Relaxed crystal structures

UO3 (Cmcm), relaxed in r2SCAN:
{"group": "Cmcm", "cell": {"a": 6.096, "b": 12.492, "c": 8.422}, "sites": [["U", "4c", 0, 0.1361, 0.25], ["U", "4c", 0, 0.8639, 0.25], ["O", "8f", 0, 0.137, 0.0262], ["O", "8g", 0.2014, 0.9881, 0.25], ["O", "8g", 0.2346, 0.7538, 0.25]]}

UO3 (P2/m), relaxed in r2SCAN:
{"group": "P2/m", "cell": {"a": 9.286, "b": 4.156, "c": 5.859, "beta": 87.29}, "sites": [["U", "2m", 0.1827, 0, 0.0247], ["U", "1g", 0.5, 0, 0.5], ["O", "2n", 0.1841, 0.5, 0.0256], ["O", "1h", 0.5, 0.5, 0.5], ["O", "2m", 0.0416, 0, 0.7939], ["O", "2m", 0.3074, 0, 0.2776], ["O", "2m", 0.3724, 0, 0.7681]]}

UO3 (P4/mbm), relaxed in r2SCAN:
{"group": "P4/mbm", "cell": {"a": 5.918, "c": 4.155}, "sites": [["U", "2d", 0, 0.5, 0], ["O", "2c", 0, 0.5, 0.5], ["O", "4g", 0.2293, 0.7293, 0]]}

UO3 (I4/mcm), relaxed in r2SCAN:
{"group": "I4/mcm", "cell": {"a": 5.93, "c": 8.311}, "sites": [["U", "4d", 0, 0.5, 0], ["O", "4b", 0, 0.5, 0.25], ["O", "8h", 0.2276, 0.7276, 0]]}

RbU2O6 (Cmcm), relaxed in r2SCAN:
{"group": "Cmcm", "cell": {"a": 6.4, "b": 12.341, "c": 8.44}, "sites": [["Rb", "4b", 0, 0.5, 0], ["U", "4c", 0, 0.1369, 0.25], ["U", "4c", 0, 0.8583, 0.25], ["O", "8f", 0, 0.1375, 0.0138], ["O", "8g", 0.1992, 0.9966, 0.25], ["O", "8g", 0.2468, 0.7466, 0.25]]}

RbU2O6 (Ima2), relaxed in r2SCAN:
{"group": "Ima2", "cell": {"a": 6.349, "b": 12.385, "c": 8.419}, "sites": [["Rb", "4b", 0.25, 0.1824, 0], ["U", "4b", 0.25, 0.6113, 0.2486], ["U", "4b", 0.25, 0.612, 0.7509], ["O", "4a", 0, 0, 0.2376], ["O", "4a", 0, 0, 0.7653], ["O", "4b", 0.25, 0.6066, 0.9878], ["O", "4b", 0.25, 0.6159, 0.512], ["O", "8c", 0.0489, 0.7497, 0.2506]]}

RbU2O6 (Pmc21), relaxed in r2SCAN:
{"group": "Pmc2_1", "cell": {"a": 4.201, "b": 6.427, "c": 11.81}, "sites": [["Rb", "2b", 0.5, 0.7489, 0.94], ["U", "2a", 0, 0.302, 0.085], ["U", "2a", 0, 0.1955, 0.8003], ["O", "2b", 0.5, 0.3089, 0.0861], ["O", "2b", 0.5, 0.1884, 0.8027], ["O", "2a", 0, 0.0563, -0.0297], ["O", "2a", 0, 0.4431, 0.9267], ["O", "2a", 0, 0.596, 0.1581], ["O", "2a", 0, 0.1173, 0.2269]]}

Rb2U3O9 (Pmmm), relaxed in r2SCAN:
{"group": "Pmmm", "cell": {"a": 4.261, "b": 6.165, "c": 9.366}, "sites": [["Rb", "1a", 0, 0, 0], ["Rb", "1g", 0, 0.5, 0.5], ["U", "1d", 0.5, 0, 0.5], ["U", "2t", 0.5, 0.5, 0.1829], ["O", "1c", 0, 0, 0.5], ["O", "2o", 0.5, 0.2929, 0], ["O", "2r", 0, 0.5, 0.1862], ["O", "4v", 0.5, 0.2435, 0.3476]]}
